Relaxed crystal structures

Ti3AlP4 (P63/mmc), relaxed in r2SCAN+rVV10:
{"group": "P6_3/mmc", "cell": {"a": 3.435, "c": 24.642}, "sites": [["Ti", "2b", 0, 0, 0.25], ["Ti", "4e", 0, 0, 0.1206], ["Al", "2a", 0, 0, 0], ["P", "4f", "1/3", "2/3", 0.0589], ["P", "4f", "1/3", "2/3", 0.1856]]}

Ti3AlP4 (R-3m), relaxed in r2SCAN+rVV10:
{"group": "R-3m", "cell": {"a": 3.481, "c": 36.001}, "sites": [["Al", "3a", 0, 0, 0], ["Ti", "3b", 0, 0, 0.5], ["Ti", "6c", 0, 0, 0.4174], ["P", "6c", 0, 0, 0.7079], ["P", "6c", 0, 0, 0.1253]]}

AlP (Fm-3m), relaxed in r2SCAN+rVV10:
{"group": "Fm-3m", "cell": {"a": 5.039}, "sites": [["Al", "4a", 0, 0, 0], ["P", "4b", 0.5, 0.5, 0.5]]}

Ti3AlP4 (P3m1), relaxed in r2SCAN+rVV10:
{"group": "P3m1", "cell": {"a": 3.537, "c": 12.291}, "sites": [["P", "1a", 0, 0, 0], ["Al", "1b", "1/3", "2/3", 0.0955], ["P", "1b", "1/3", "2/3", 0.2828], ["Ti", "1a", 0, 0, 0.3952], ["P", "1c", "2/3", "1/3", 0.5205], ["Ti", "1a", 0, 0, 0.6455], ["P", "1b", "1/3", "2/3", 0.7549], ["Ti", "1c", "2/3", "1/3", 0.8605]]}

Ti3AlP4 (P3m1), relaxed in r2SCAN+rVV10:
{"group": "P3m1", "cell": {"a": 3.585, "c": 118.886}, "sites": [["P", "1a", 0, 0, 0], ["Al", "1b", "1/3", "2/3", 0.009], ["P", "1b", "1/3", "2/3", 0.0286], ["Al", "1c", "2/3", "1/3", 0.0367], ["P", "1c", "2/3", "1/3", 0.0563], ["Al", "1a", 0, 0, 0.0644], ["P", "1a", 0, 0, 0.084], ["Al", "1b", "1/3", "2/3", 0.092], ["P", "1b", "1/3", "2/3", 0.1117], ["Al", "1c", "2/3", "1/3", 0.1197], ["P", "1c", "2/3", "1/3", 0.1393], ["Al", "1a", 0, 0, 0.1474], ["P", "1a", 0, 0, 0.167], ["Al", "1b", "1/3", "2/3", 0.175], ["P", "1b", "1/3", "2/3", 0.1947], ["Al", "1c", "2/3", "1/3", 0.2027], ["P", "1c", "2/3", "1/3", 0.2223], ["Al", "1a", 0, 0, 0.2304], ["P", "1a", 0, 0, 0.2501], ["Al", "1c", "2/3", "1/3", 0.2581], ["P", "1c", "2/3", "1/3", 0.2778], ["Ti", "1a", 0, 0, 0.2896], ["P", "1b", "1/3", "2/3", 0.3014], ["Ti", "1c", "2/3", "1/3", 0.3128], ["P", "1a", 0, 0, 0.3256], ["Ti", "1c", "2/3", "1/3", 0.3385], ["P", "1b", "1/3", "2/3", 0.3496], ["Ti", "1a", 0, 0, 0.3608], ["P", "1c", "2/3", "1/3", 0.3736], ["Ti", "1a", 0, 0, 0.3865], ["P", "1b", "1/3", "2/3", 0.3977], ["Ti", "1c", "2/3", "1/3", 0.4089], ["P", "1a", 0, 0, 0.4217], ["Ti", "1c", "2/3", "1/3", 0.4346], ["P", "1b", "1/3", "2/3", 0.4458], ["Ti", "1a", 0, 0, 0.4569], ["P", "1c", "2/3", "1/3", 0.4698], ["Ti", "1a", 0, 0, 0.4827], ["P", "1b", "1/3", "2/3", 0.4938], ["Ti", "1c", "2/3", "1/3", 0.505], ["P", "1a", 0, 0, 0.5179], ["Ti", "1c", "2/3", "1/3", 0.5307], ["P", "1b", "1/3", "2/3", 0.5419], ["Ti", "1a", 0, 0, 0.5531], ["P", "1c", "2/3", "1/3", 0.566], ["Ti", "1a", 0, 0, 0.5788], ["P", "1b", "1/3", "2/3", 0.59], ["Ti", "1c", "2/3", "1/3", 0.6012], ["P", "1a", 0, 0, 0.614], ["Ti", "1c", "2/3", "1/3", 0.6269], ["P", "1b", "1/3", "2/3", 0.6381], ["Ti", "1a", 0, 0, 0.6492], ["P", "1c", "2/3", "1/3", 0.6621], ["Ti", "1a", 0, 0, 0.675], ["P", "1b", "1/3", "2/3", 0.6862], ["Ti", "1c", "2/3", "1/3", 0.6973], ["P", "1a", 0, 0, 0.7102], ["Ti", "1c", "2/3", "1/3", 0.7231], ["P", "1b", "1/3", "2/3", 0.7342], ["Ti", "1a", 0, 0, 0.7454], ["P", "1c", "2/3", "1/3", 0.7583], ["Ti", "1a", 0, 0, 0.7711], ["P", "1b", "1/3", "2/3", 0.7823], ["Ti", "1c", "2/3", "1/3", 0.7935], ["P", "1a", 0, 0, 0.8063], ["Ti", "1c", "2/3", "1/3", 0.8192], ["P", "1b", "1/3", "2/3", 0.8304], ["Ti", "1a", 0, 0, 0.8416], ["P", "1c", "2/3", "1/3", 0.8544], ["Ti", "1a", 0, 0, 0.8673], ["P", "1b", "1/3", "2/3", 0.8785], ["Ti", "1c", "2/3", "1/3", 0.8896], ["P", "1a", 0, 0, 0.9025], ["Ti", "1c", "2/3", "1/3", 0.9154], ["P", "1b", "1/3", "2/3", 0.9265], ["Ti", "1a", 0, 0, 0.9377], ["P", "1c", "2/3", "1/3", 0.9506], ["Ti", "1a", 0, 0, 0.9635], ["P", "1b", "1/3", "2/3", 0.9745], ["Ti", "1c", "2/3", "1/3", 0.985]]}

Ti3AlP4 (Pm), relaxed in r2SCAN+rVV10:
{"group": "Pm", "cell": {"a": 6.107, "b": 3.578, "c": 60.377, "beta": 89.02}, "sites": [["P", "1b", 0.865, 0.5, 0.9975], ["P", "1a", 0.4074, 0, 0.0042], ["Al", "1a", 0.0381, 0, 0.0135], ["Al", "1a", 0.5055, 0, 0.0431], ["P", "1a", 0.885, 0, 0.0484], ["P", "1b", 0.3914, 0.5, 0.0651], ["Al", "1b", 1.0135, 0.5, 0.068], ["Al", "1b", 0.5051, 0.5, 0.1024], ["P", "1b", 0.8827, 0.5, 0.1044], ["P", "1a", 0.3809, 0, 0.1232], ["Al", "1a", 1.0027, 0, 0.1248], ["Al", "1a", 0.4968, 0, 0.1601], ["P", "1a", 0.8745, 0, 0.1617], ["P", "1b", 0.3695, 0.5, 0.1803], ["Al", "1b", 0.9912, 0.5, 0.1826], ["Al", "1b", 0.4878, 0.5, 0.2167], ["P", "1b", 0.8645, 0.5, 0.2201], ["P", "1a", 0.3521, 0, 0.2361], ["Al", "1a", 0.9722, 0, 0.2421], ["Al", "1a", 0.4936, 0, 0.271], ["P", "1a", 0.8564, 0, 0.2811], ["P", "1b", 0.3093, 0.5, 0.286], ["Ti", "1a", 0.16, 0, 0.3106], ["Ti", "1b", 0.6694, 0.5, 0.3081], ["P", "1a", 0.4999, 0, 0.3314], ["P", "1b", 0.991, 0.5, 0.3322], ["Ti", "1a", 0.8256, 0, 0.3538], ["Ti", "1b", 0.3275, 0.5, 0.3536], ["P", "1a", 0.1572, 0, 0.3794], ["P", "1b", 0.6559, 0.5, 0.3795], ["Ti", "1a", 0.8178, 0, 0.4049], ["Ti", "1b", 0.318, 0.5, 0.4048], ["P", "1a", 0.4796, 0, 0.427], ["P", "1b", 0.9798, 0.5, 0.427], ["Ti", "1a", 0.1414, 0, 0.4492], ["Ti", "1b", 0.6416, 0.5, 0.4492], ["P", "1a", 0.8028, 0, 0.4747], ["P", "1b", 0.3028, 0.5, 0.4747], ["Ti", "1a", 0.1329, 0, 0.5002], ["Ti", "1b", 0.6329, 0.5, 0.5002], ["P", "1a", 0.4636, 0, 0.5224], ["P", "1b", 0.9636, 0.5, 0.5224], ["Ti", "1a", 0.7944, 0, 0.5445], ["Ti", "1b", 0.2943, 0.5, 0.5445], ["P", "1a", 0.1245, 0, 0.57], ["P", "1b", 0.6245, 0.5, 0.57], ["Ti", "1a", 0.7858, 0, 0.5955], ["Ti", "1b", 0.2858, 0.5, 0.5955], ["P", "1a", 0.4476, 0, 0.6177], ["P", "1b", 0.9476, 0.5, 0.6177], ["Ti", "1a", 0.1094, 0, 0.6399], ["Ti", "1b", 0.6094, 0.5, 0.6399], ["P", "1a", 0.7706, 0, 0.6654], ["P", "1b", 0.2706, 0.5, 0.6654], ["Ti", "1a", 0.1007, 0, 0.6909], ["Ti", "1b", 0.6007, 0.5, 0.6909], ["P", "1a", 0.4315, 0, 0.713], ["P", "1b", 0.9314, 0.5, 0.713], ["Ti", "1a", 0.7623, 0, 0.7352], ["Ti", "1b", 0.2621, 0.5, 0.7352], ["P", "1a", 0.0923, 0, 0.7607], ["P", "1b", 0.5922, 0.5, 0.7607], ["Ti", "1a", 0.7534, 0, 0.7862], ["Ti", "1b", 0.2538, 0.5, 0.7862], ["P", "1a", 0.4152, 0, 0.8084], ["P", "1b", 0.9154, 0.5, 0.8083], ["Ti", "1a", 0.0768, 0, 0.8306], ["Ti", "1b", 0.5775, 0.5, 0.8305], ["P", "1a", 0.7383, 0, 0.8561], ["P", "1b", 0.2383, 0.5, 0.856], ["Ti", "1a", 0.0694, 0, 0.8815], ["Ti", "1b", 0.5675, 0.5, 0.8815], ["P", "1a", 0.4007, 0, 0.904], ["P", "1b", 0.8979, 0.5, 0.9036], ["Ti", "1a", 0.7361, 0, 0.9261], ["Ti", "1b", 0.2235, 0.5, 0.9259], ["P", "1a", 0.0694, 0, 0.9519], ["P", "1b", 0.5519, 0.5, 0.951], ["Ti", "1a", 0.707, 0, 0.9751], ["Ti", "1b", 0.2348, 0.5, 0.9774]]}

Ti3AlP4 (P63/mmc), relaxed in r2SCAN+rVV10:
{"group": "P6_3/mmc", "cell": {"a": 7.038, "c": 11.656}, "sites": [["Al", "4f", "1/3", "2/3", 0.6288], ["Ti", "12k", 0.1649, 0.3298, 0.1178], ["P", "2a", 0, 0, 0], ["P", "6g", 0.5, 0, 0], ["P", "2c", "1/3", "2/3", 0.25], ["P", "6h", 0.8352, 0.6704, 0.25]]}

Ti3AlP4 (P2/m), relaxed in r2SCAN+rVV10:
{"group": "P2/m", "cell": {"a": 12.687, "b": 3.541, "c": 11.822, "beta": 87.48}, "sites": [["Al", "2n", 0.8798, 0.5, 0.0624], ["Al", "2m", 0.0261, 0, 0.2078], ["P", "1a", 0, 0, 0], ["P", "2n", 0.2712, 0.5, 0.0252], ["P", "1d", 0.5, 0, 0], ["P", "2m", 0.1906, 0, 0.2663], ["P", "2n", 0.426, 0.5, 0.2604], ["P", "2m", 0.6682, 0, 0.245], ["P", "2n", 0.9121, 0.5, 0.2544], ["Ti", "2m", 0.3544, 0, 0.1312], ["Ti", "2n", 0.5786, 0.5, 0.1153], ["Ti", "2n", 0.1053, 0.5, 0.3999], ["Ti", "2m", 0.3394, 0, 0.3929], ["Ti", "2n", 0.5884, 0.5, 0.3784], ["Ti", "2m", 0.8216, 0, 0.3836], ["P", "1c", 0, 0, 0.5], ["P", "2n", 0.2599, 0.5, 0.5066], ["P", "1g", 0.5, 0, 0.5]]}

Ti3AlP4 (P-3m1), relaxed in r2SCAN+rVV10:
{"group": "P-3m1", "cell": {"a": 3.572, "c": 119.633}, "sites": [["P", "1a", 0, 0, 0], ["Al", "2d", "1/3", "2/3", 0.0114], ["P", "2d", "1/3", "2/3", 0.0307], ["Al", "2d", "2/3", "1/3", 0.0388], ["P", "2d", "2/3", "1/3", 0.0583], ["Al", "2c", 0, 0, 0.0663], ["P", "2c", 0, 0, 0.0858], ["Al", "2d", "1/3", "2/3", 0.0939], ["P", "2d", "1/3", "2/3", 0.1133], ["Al", "2d", "2/3", "1/3", 0.1214], ["P", "2d", "2/3", "1/3", 0.1409], ["Ti", "2d", "1/3", "2/3", 0.1527], ["P", "2c", 0, 0, 0.1644], ["Ti", "2d", "2/3", "1/3", 0.1757], ["P", "2d", "1/3", "2/3", 0.1885], ["Ti", "2d", "2/3", "1/3", 0.2013], ["P", "2c", 0, 0, 0.2125], ["Ti", "2d", "1/3", "2/3", 0.2236], ["P", "2d", "2/3", "1/3", 0.2364], ["Ti", "2d", "1/3", "2/3", 0.2492], ["P", "2c", 0, 0, 0.2604], ["Ti", "2d", "2/3", "1/3", 0.2715], ["P", "2d", "1/3", "2/3", 0.2843], ["Ti", "2d", "2/3", "1/3", 0.2972], ["P", "2c", 0, 0, 0.3083], ["Ti", "2d", "1/3", "2/3", 0.3194], ["P", "2d", "2/3", "1/3", 0.3323], ["Ti", "2d", "1/3", "2/3", 0.3451], ["P", "2c", 0, 0, 0.3562], ["Ti", "2d", "2/3", "1/3", 0.3674], ["P", "2d", "1/3", "2/3", 0.3802], ["Ti", "2d", "2/3", "1/3", 0.393], ["P", "2c", 0, 0, 0.4041], ["Ti", "2d", "1/3", "2/3", 0.4153], ["P", "2d", "2/3", "1/3", 0.4281], ["Ti", "2d", "1/3", "2/3", 0.4409], ["P", "2c", 0, 0, 0.4521], ["Ti", "2d", "2/3", "1/3", 0.4632], ["P", "2d", "1/3", "2/3", 0.476], ["Ti", "2d", "2/3", "1/3", 0.4889], ["P", "1b", 0, 0, 0.5]]}

Ti3AlP4 (P-6m2), relaxed in r2SCAN+rVV10:
{"group": "P-6m2", "cell": {"a": 3.52, "c": 46.208}, "sites": [["Ti", "2g", 0, 0, 0.0919], ["Ti", "2g", 0, 0, 0.1589], ["Ti", "2g", 0, 0, 0.3428], ["Ti", "2h", "1/3", "2/3", 0.0335], ["Ti", "2h", "1/3", "2/3", 0.2172], ["Ti", "2h", "1/3", "2/3", 0.2843], ["Al", "2g", 0, 0, 0.4069], ["Al", "2g", 0, 0, 0.4689], ["P", "1a", 0, 0, 0], ["P", "1d", "1/3", "2/3", 0.5], ["P", "2g", 0, 0, 0.2506], ["P", "2h", "1/3", "2/3", 0.1253], ["P", "2h", "1/3", "2/3", 0.3757], ["P", "2i", "2/3", "1/3", 0.0627], ["P", "2i", "2/3", "1/3", 0.188], ["P", "2i", "2/3", "1/3", 0.3131], ["P", "2i", "2/3", "1/3", 0.4373]]}

Ti3AlP4 (P-3m1), relaxed in r2SCAN+rVV10:
{"group": "P-3m1", "cell": {"a": 3.533, "c": 11.633}, "sites": [["Al", "1a", 0, 0, 0], ["Ti", "1b", 0, 0, 0.5], ["Ti", "2c", 0, 0, 0.2469], ["P", "2d", "1/3", "2/3", 0.1205], ["P", "2d", "2/3", "1/3", 0.3748]]}
